Relaxed structures from a DFT study of Al on Si's site at the 30° Shockley partial in Si (Fd-3m)

They can include metastable forms and reference structures, such as a clean host or a free molecule. Learned potentials proposed many of the starting structures, and made any amorphous part.

The defect in the dipole's cell (AlSi575, charge +1), relaxed in r2SCAN:
576
Lattice="20.5541 -18.8822 0.9265 19.5229 18.8822 -0.7957 0 0 15.3992" pbc="T T T"
Si 11.987 9.04 -0.327
Si 27.568 9.824 -0.263
Si 16.496 5.893 -0.158
Si 25.384 6.668 -0.175
Si 25.363 9.018 -0.187
Si 14.228 9.82 -0.21
Si 14.251 12.19 -0.19
Si 21.018 2.742 -0.051
Si 16.548 3.535 -0.09
Si 23.228 3.528 -0.074
Si 23.172 5.882 -0.129
Si 18.722 6.669 -0.13
Si 18.704 9.028 -0.146
Si 20.929 9.807 -0.141
Si 20.939 12.165 -0.112
Si 23.159 12.949 -0.138
Si 16.495 12.958 -0.126
Si 23.199 15.307 -0.07
Si 16.556 15.32 -0.046
Si 18.799 16.105 -0.025
Si 12.376 -0.407 0.137
Si 18.912 -0.396 0.079
Si 14.548 0.394 0.065
Si 21.118 0.386 0.059
Si 25.753 -2.75 0.248
Si 12.422 -2.776 0.265
Si 28.075 -6.676 0.396
Si 10.288 -6.034 0.437
Si 10.283 -3.725 0.434
Si 30.253 -3.457 0.396
Si 30.292 -5.833 0.487
Si 8.048 -6.726 0.553
Si 5.88 -2.77 0.665
Al 32.568 -2.722 0.808
Si 5.955 -0.389 0.841
Si 3.789 0.413 0.937
Si 39.551 -0.409 1.067
Si 37.356 0.393 1.126
Si 4.065 2.767 1.163
Si 6.332 3.535 1.239
Si 32.834 -0.337 1.348
Si 6.375 5.9 1.317
Si 33.118 3.603 1.449
Si 33.135 5.943 1.494
Si 8.624 6.655 1.514
Si 28.702 6.715 1.616
Si 28.688 9.053 1.634
Si 10.871 9.856 1.57
Si 9.185 -0.621 1.713
Si 10.947 2.7 1.675
Si 30.901 2.886 1.668
Si 13.131 5.888 1.673
Si 26.506 5.892 1.738
Si 15.352 9.036 1.727
Si 24.254 9.798 1.747
Si 13.17 3.523 1.756
Si 26.552 3.538 1.79
Si 19.84 5.883 1.804
Si 15.363 6.672 1.751
Si 22.059 6.663 1.796
Si 22.037 9.018 1.781
Si 17.586 9.813 1.774
Si 24.255 12.148 1.77
Si 17.604 12.175 1.802
Si 19.835 12.954 1.82
Si 28.843 -0.385 1.945
Si 24.48 0.387 1.937
Si 17.677 2.747 1.857
Si 24.351 2.741 1.851
Si 19.896 3.527 1.864
Si 19.891 15.313 1.896
Si 22.115 16.108 1.876
Si 15.593 -0.396 2.038
Si 22.272 -0.4 1.974
Si 11.244 0.373 2.034
Si 17.8 0.393 2.001
Si 17.964 -16.118 2.108
Si 20.187 -15.321 2.082
Si 20.174 -3.534 2.112
Si 15.724 -2.752 2.128
Si 22.391 -2.754 2.116
Si 20.241 -12.961 2.159
Si 15.822 -12.159 2.216
Si 22.469 -12.178 2.171
Si 15.823 -9.808 2.239
Si 22.486 -9.817 2.2
Si 18.038 -9.027 2.199
Si 24.716 -9.039 2.243
Si 18.015 -6.672 2.183
Si 24.706 -6.676 2.221
Si 13.57 -5.906 2.246
Si 20.232 -5.891 2.171
Si 13.525 -3.551 2.192
Si 26.886 -3.523 2.225
Si 26.936 -5.888 2.294
Si 9.17 -2.88 2.325
Si 29.108 -2.719 2.279
Si 30.891 0.634 2.287
Si 29.198 -9.845 2.396
Si 11.388 -9.067 2.355
Si 11.374 -6.728 2.373
Si 31.446 -6.641 2.444
Si 6.943 -5.956 2.496
Si 6.963 -3.616 2.541
Si 33.701 -5.895 2.661
Si 7.256 0.371 2.692
Si 33.783 -3.537 2.778
Si 36.024 -2.778 2.83
Si 2.719 -0.405 2.854
Si 0.526 0.4 2.912
Si 36.286 -0.419 3.048
Si 7.476 2.711 3.147
Si 34.13 0.419 3.161
Si 34.208 2.787 3.34
Si 32.028 6.714 3.437
Si 9.746 3.439 3.531
Si 9.749 5.831 3.472
Si 11.987 9.038 3.522
Si 29.791 3.722 3.56
Si 29.787 6.029 3.557
Si 11.983 6.656 3.571
Si 14.23 9.809 3.646
Si 27.583 9.809 3.586
Si 14.314 2.741 3.722
Si 27.655 2.764 3.718
Si 16.49 5.888 3.692
Si 23.182 5.881 3.719
Si 18.718 6.667 3.72
Si 25.395 6.671 3.671
Si 18.704 9.027 3.701
Si 25.369 9.022 3.662
Si 20.929 9.807 3.708
Si 14.25 12.177 3.666
Si 20.946 12.167 3.734
Si 16.491 12.956 3.73
Si 23.168 12.951 3.709
Si 27.7 0.395 3.837
Si 21.026 2.742 3.797
Si 16.541 3.528 3.762
Si 23.236 3.525 3.773
Si 16.57 15.318 3.825
Si 23.22 15.31 3.774
Si 18.802 16.106 3.841
Si 18.954 -0.395 3.916
Si 25.525 -0.401 3.912
Si 14.436 0.39 3.946
Si 21.16 0.388 3.896
Si 21.278 -16.114 4.002
Si 23.518 -15.319 4.021
Si 19.054 -2.75 4.027
Si 12.223 -0.425 4.044
Si 16.889 -15.305 4.055
Si 16.924 -12.95 4.125
Si 23.577 -12.959 4.098
Si 19.14 -12.168 4.093
Si 19.148 -9.811 4.122
Si 21.37 -9.032 4.122
Si 21.349 -6.674 4.105
Si 16.902 -5.893 4.109
Si 23.573 -5.897 4.131
Si 16.846 -3.538 4.053
Si 23.513 -3.54 4.068
Si 12.414 -2.772 4.122
Si 25.73 -2.749 4.107
Si 25.817 -12.183 4.16
Si 25.842 -9.815 4.181
Si 14.713 -9.031 4.173
Si 14.692 -6.68 4.16
Si 28.091 -6.653 4.244
Si 12.509 -9.836 4.253
Si 28.082 -9.033 4.294
Si 10.245 -5.915 4.293
Si 30.331 -5.834 4.338
Si 10.225 -3.553 4.297
Si 30.351 -3.447 4.266
Si 8.046 -6.726 4.405
Si 5.922 -2.789 4.507
Si 6.134 -0.427 4.629
Si 32.643 -2.739 4.665
Si 3.926 0.396 4.741
Si 30.934 0.615 4.738
Si 32.988 -0.405 5.042
Si 39.497 -0.407 4.958
Si 37.301 0.397 5.029
Si 4.085 2.759 5.003
Si 6.346 3.525 5.073
Si 6.384 5.893 5.158
Si 33.133 3.622 5.276
Si 33.139 5.956 5.344
Si 30.934 2.866 5.39
Si 8.629 6.653 5.359
Si 10.872 9.848 5.422
Si 10.919 2.685 5.54
Si 13.122 5.874 5.526
Si 28.696 6.723 5.517
Si 28.687 9.059 5.51
Si 13.155 3.505 5.611
Si 26.544 3.543 5.642
Si 26.5 5.896 5.597
Si 15.358 6.657 5.603
Si 22.061 6.662 5.641
Si 15.354 9.021 5.578
Si 22.037 9.016 5.628
Si 17.586 9.804 5.623
Si 24.254 9.795 5.595
Si 24.252 12.145 5.623
Si 28.984 -0.361 5.695
Si 17.682 2.746 5.702
Si 24.345 2.743 5.71
Si 19.899 3.527 5.71
Si 19.843 5.883 5.65
Si 17.61 12.166 5.65
Si 19.841 12.951 5.666
Si 19.909 15.31 5.745
Si 22.133 16.109 5.719
Si 15.628 -0.398 5.843
Si 17.826 0.392 5.821
Si 24.444 0.389 5.832
Si 20.183 -15.317 5.94
Si 22.246 -0.401 5.854
Si 17.958 -16.115 5.969
Si 20.239 -12.958 6.012
Si 22.467 -12.172 6.024
Si 18.012 -6.672 6.038
Si 20.229 -5.891 6.025
Si 13.531 -3.555 6.04
Si 20.169 -3.535 5.967
Si 15.728 -2.753 5.969
Si 22.384 -2.755 5.972
Si 11.088 0.353 5.983
Si 15.827 -12.154 6.062
Si 15.824 -9.805 6.09
Si 22.488 -9.811 6.05
Si 18.039 -9.026 6.051
Si 24.72 -9.03 6.095
Si 24.714 -6.667 6.069
Si 13.575 -5.909 6.089
Si 26.949 -5.876 6.141
Si 26.917 -3.509 6.057
Si 29.158 -2.694 6.119
Si 29.199 -9.846 6.245
Si 11.389 -9.069 6.182
Si 11.377 -6.732 6.175
Si 31.443 -6.651 6.306
Si 9.146 -2.871 6.302
Si 6.938 -5.958 6.351
Si 6.947 -3.621 6.419
Si 33.69 -5.896 6.509
Si 33.73 -3.525 6.613
Si 7.092 0.4 6.643
Si 35.995 -2.766 6.672
Si 2.784 -0.404 6.653
Si 0.589 0.401 6.724
Si 36.154 -0.402 6.94
Si 9.141 -0.618 6.955
Si 7.448 2.729 7.017
Si 33.942 0.416 7.059
Si 34.159 2.779 7.185
Si 9.742 5.836 7.325
Si 32.028 6.717 7.288
Si 9.731 3.448 7.388
Si 29.853 3.543 7.393
Si 29.83 5.903 7.398
Si 11.98 6.654 7.422
Si 11.988 9.034 7.373
Si 27.568 9.824 7.438
Si 16.498 5.885 7.54
Si 25.383 6.668 7.525
Si 25.363 9.018 7.513
Si 14.23 9.809 7.488
Si 14.255 12.178 7.51
Si 27.85 0.413 7.636
Si 14.327 2.74 7.569
Si 21.017 2.742 7.649
Si 27.662 2.76 7.56
Si 16.55 3.529 7.609
Si 23.227 3.529 7.626
Si 23.171 5.883 7.571
Si 18.723 6.666 7.569
Si 18.706 9.025 7.553
Si 20.931 9.804 7.557
Si 20.942 12.162 7.586
Si 23.162 12.948 7.56
Si 16.498 12.953 7.574
Si 23.207 15.306 7.629
Si 25.636 -0.397 7.731
Si 16.564 15.314 7.657
Si 18.806 16.105 7.676
Si 21.293 -16.114 7.846
Si 12.376 -0.409 7.837
Si 18.911 -0.396 7.779
Si 14.549 0.392 7.764
Si 21.117 0.387 7.758
Si 16.86 -15.32 7.909
Si 23.531 -15.321 7.861
Si 23.583 -12.961 7.943
Si 19.132 -12.175 7.945
Si 16.835 -3.536 7.905
Si 23.53 -3.534 7.91
Si 19.041 -2.751 7.878
Si 25.759 -2.748 7.947
Si 16.91 -12.96 7.977
Si 25.824 -12.188 8.004
Si 19.146 -9.816 7.972
Si 25.844 -9.819 8.029
Si 14.707 -9.035 8.024
Si 21.37 -9.032 7.973
Si 14.68 -6.684 8.014
Si 21.354 -6.673 7.954
Si 16.891 -5.892 7.961
Si 23.58 -5.892 7.979
Si 12.422 -2.777 7.965
Si 12.493 -9.819 8.105
Si 28.082 -9.035 8.144
Si 28.087 -6.655 8.096
Si 10.288 -6.035 8.137
Si 10.283 -3.726 8.134
Si 30.327 -3.442 8.135
Si 30.323 -5.833 8.195
Si 8.048 -6.726 8.254
Si 5.887 -2.77 8.364
Si 32.6 -2.72 8.527
Si 5.956 -0.389 8.541
Si 3.791 0.414 8.637
Si 39.554 -0.408 8.767
Si 37.361 0.395 8.828
Si 4.067 2.767 8.863
Si 6.333 3.535 8.938
Si 32.823 -0.384 8.999
Si 6.376 5.899 9.016
Si 33.116 3.602 9.149
Si 33.133 5.942 9.194
Si 8.624 6.654 9.213
Si 28.701 6.714 9.318
Si 28.688 9.053 9.336
Si 10.872 9.845 9.271
Si 9.185 -0.622 9.412
Si 10.947 2.698 9.374
Si 30.908 2.864 9.364
Si 13.132 5.884 9.372
Si 26.505 5.893 9.438
Si 15.366 6.663 9.447
Si 15.357 9.023 9.422
Si 24.254 9.798 9.447
Si 13.17 3.52 9.456
Si 26.55 3.539 9.49
Si 19.84 5.883 9.505
Si 22.058 6.663 9.496
Si 22.037 9.017 9.481
Si 17.588 9.808 9.472
Si 24.255 12.148 9.47
Si 17.608 12.17 9.503
Si 19.838 12.952 9.517
Si 28.831 -0.384 9.645
Si 24.477 0.389 9.636
Si 17.677 2.746 9.558
Si 24.35 2.743 9.55
Si 19.896 3.527 9.564
Si 19.904 15.31 9.591
Si 22.125 16.108 9.572
Si 15.594 -0.397 9.739
Si 22.27 -0.4 9.673
Si 11.245 0.372 9.734
Si 17.8 0.392 9.701
Si 17.966 -16.118 9.808
Si 20.189 -15.32 9.782
Si 20.171 -3.535 9.809
Si 15.723 -2.752 9.828
Si 22.386 -2.754 9.81
Si 20.241 -12.961 9.859
Si 15.821 -12.161 9.916
Si 22.47 -12.177 9.87
Si 15.822 -9.81 9.939
Si 22.486 -9.817 9.899
Si 18.037 -9.028 9.899
Si 24.718 -9.038 9.943
Si 18.013 -6.673 9.883
Si 24.707 -6.675 9.919
Si 13.569 -5.906 9.947
Si 20.23 -5.891 9.87
Si 13.525 -3.551 9.893
Si 26.899 -3.526 9.913
Si 26.938 -5.889 9.996
Si 9.172 -2.881 10.025
Si 29.127 -2.71 9.996
Si 30.891 0.605 9.979
Si 29.197 -9.846 10.097
Si 11.388 -9.065 10.056
Si 11.374 -6.727 10.074
Si 31.447 -6.655 10.155
Si 6.943 -5.955 10.197
Si 6.964 -3.616 10.242
Si 33.699 -5.907 10.352
Si 33.742 -3.54 10.429
Si 7.257 0.371 10.392
Si 36.014 -2.778 10.514
Si 2.72 -0.406 10.554
Si 0.527 0.4 10.612
Si 36.289 -0.424 10.745
Si 7.476 2.711 10.847
Si 34.12 0.373 10.856
Si 34.2 2.755 11.026
Si 32.028 6.712 11.136
Si 9.746 3.438 11.23
Si 9.749 5.829 11.171
Si 11.987 9.034 11.224
Si 29.795 3.706 11.256
Si 29.789 6.016 11.253
Si 11.983 6.654 11.271
Si 14.232 9.801 11.332
Si 27.582 9.81 11.286
Si 14.314 2.742 11.423
Si 27.653 2.763 11.417
Si 16.49 5.888 11.393
Si 23.181 5.882 11.419
Si 18.717 6.667 11.42
Si 25.394 6.671 11.371
Si 18.703 9.027 11.402
Si 25.368 9.022 11.362
Si 20.929 9.807 11.408
Si 14.256 12.163 11.357
Si 20.946 12.166 11.435
Si 16.494 12.952 11.427
Si 23.168 12.951 11.409
Si 27.695 0.396 11.541
Si 21.026 2.743 11.497
Si 16.541 3.529 11.462
Si 23.236 3.526 11.474
Si 16.573 15.315 11.509
Si 23.221 15.31 11.475
Si 18.806 16.104 11.524
Si 18.954 -0.394 11.617
Si 25.52 -0.401 11.609
Si 14.436 0.39 11.646
Si 21.16 0.389 11.596
Si 21.278 -16.115 11.702
Si 23.518 -15.32 11.72
Si 19.054 -2.75 11.726
Si 12.223 -0.425 11.744
Si 16.881 -15.32 11.754
Si 16.918 -12.962 11.824
Si 23.576 -12.96 11.798
Si 19.136 -12.175 11.792
Si 19.144 -9.816 11.82
Si 21.367 -9.035 11.821
Si 21.347 -6.677 11.804
Si 16.901 -5.893 11.809
Si 23.571 -5.899 11.829
Si 16.846 -3.538 11.752
Si 23.509 -3.543 11.756
Si 12.414 -2.772 11.823
Si 25.723 -2.751 11.791
Si 25.817 -12.184 11.859
Si 25.841 -9.817 11.881
Si 14.713 -9.032 11.872
Si 14.692 -6.681 11.86
Si 28.088 -6.658 11.946
Si 12.508 -9.837 11.953
Si 28.08 -9.036 11.995
Si 10.245 -5.914 11.994
Si 30.327 -5.84 12.043
Si 10.224 -3.552 11.998
Si 30.342 -3.453 11.985
Si 8.045 -6.725 12.105
Si 5.922 -2.788 12.207
Si 32.638 -2.751 12.347
Si 6.134 -0.427 12.329
Si 3.926 0.395 12.441
Si 30.935 0.592 12.436
Si 39.493 -0.41 12.655
Si 37.296 0.391 12.733
Si 4.084 2.758 12.702
Si 32.988 -0.423 12.757
Si 6.346 3.524 12.772
Si 6.384 5.892 12.857
Si 33.132 3.604 12.968
Si 33.14 5.944 13.039
Si 30.933 2.848 13.089
Si 8.628 6.652 13.058
Si 10.869 9.852 13.121
Si 10.919 2.687 13.24
Si 13.121 5.877 13.227
Si 28.698 6.719 13.212
Si 28.688 9.056 13.207
Si 13.155 3.508 13.311
Si 26.544 3.542 13.342
Si 26.5 5.895 13.295
Si 15.356 6.665 13.302
Si 22.061 6.663 13.342
Si 15.35 9.03 13.277
Si 22.036 9.017 13.329
Si 17.585 9.807 13.323
Si 24.253 9.796 13.296
Si 24.251 12.146 13.324
Si 28.975 -0.374 13.393
Si 17.682 2.749 13.404
Si 24.345 2.742 13.409
Si 19.899 3.529 13.41
Si 19.842 5.885 13.351
Si 17.609 12.169 13.351
Si 19.839 12.952 13.366
Si 19.901 15.311 13.439
Si 22.127 16.108 13.417
Si 15.629 -0.396 13.543
Si 17.826 0.394 13.522
Si 24.445 0.388 13.533
Si 20.181 -15.321 13.638
Si 22.246 -0.402 13.553
Si 17.956 -16.121 13.667
Si 20.236 -12.962 13.711
Si 22.464 -12.175 13.723
Si 22.484 -9.815 13.749
Si 18.012 -6.673 13.737
Si 20.229 -5.892 13.724
Si 13.532 -3.554 13.74
Si 20.171 -3.536 13.664
Si 26.884 -3.518 13.741
Si 15.729 -2.752 13.669
Si 22.387 -2.755 13.669
Si 11.088 0.355 13.683
Si 15.825 -12.16 13.761
Si 15.823 -9.809 13.789
Si 18.038 -9.028 13.75
Si 24.716 -9.036 13.794
Si 24.708 -6.673 13.768
Si 13.575 -5.909 13.788
Si 26.94 -5.885 13.841
Si 29.105 -2.711 13.813
Si 29.198 -9.849 13.946
Si 11.389 -9.07 13.881
Si 11.378 -6.732 13.874
Si 31.442 -6.649 14.011
Si 9.145 -2.87 14.003
Si 6.937 -5.958 14.051
Si 6.945 -3.62 14.121
Si 33.7 -5.91 14.186
Si 33.76 -3.56 14.261
Si 36.001 -2.778 14.349
Si 7.091 0.4 14.344
Si 2.781 -0.405 14.352
Si 0.585 0.398 14.422
Si 36.144 -0.41 14.64
Si 9.141 -0.617 14.655
Si 7.447 2.729 14.717
Si 33.936 0.417 14.779
Si 34.165 2.78 14.881
Si 9.742 5.838 15.025
Si 32.031 6.712 14.984
Si 9.73 3.45 15.088
Si 29.852 3.543 15.089
Si 29.831 5.903 15.093
Si 11.98 6.659 15.122
Si 27.855 0.412 15.338
Si 14.327 2.742 15.269
Si 27.662 2.758 15.259
Si 25.639 -0.399 15.43
Si 21.29 -16.117 15.545
Si 16.861 -15.318 15.607
Si 23.527 -15.324 15.56
Si 23.579 -12.966 15.642
Si 19.132 -12.174 15.644
Si 16.837 -3.536 15.604
Si 23.527 -3.534 15.611
Si 19.046 -2.751 15.578
Si 16.912 -12.959 15.676
Si 25.819 -12.196 15.703
Si 19.146 -9.815 15.671
Si 25.836 -9.83 15.728
Si 14.707 -9.035 15.723
Si 21.369 -9.032 15.672
Si 14.681 -6.683 15.712
Si 21.353 -6.673 15.654
Si 16.892 -5.892 15.66
Si 23.579 -5.893 15.679
Si 12.494 -9.822 15.802
Si 28.07 -9.049 15.843
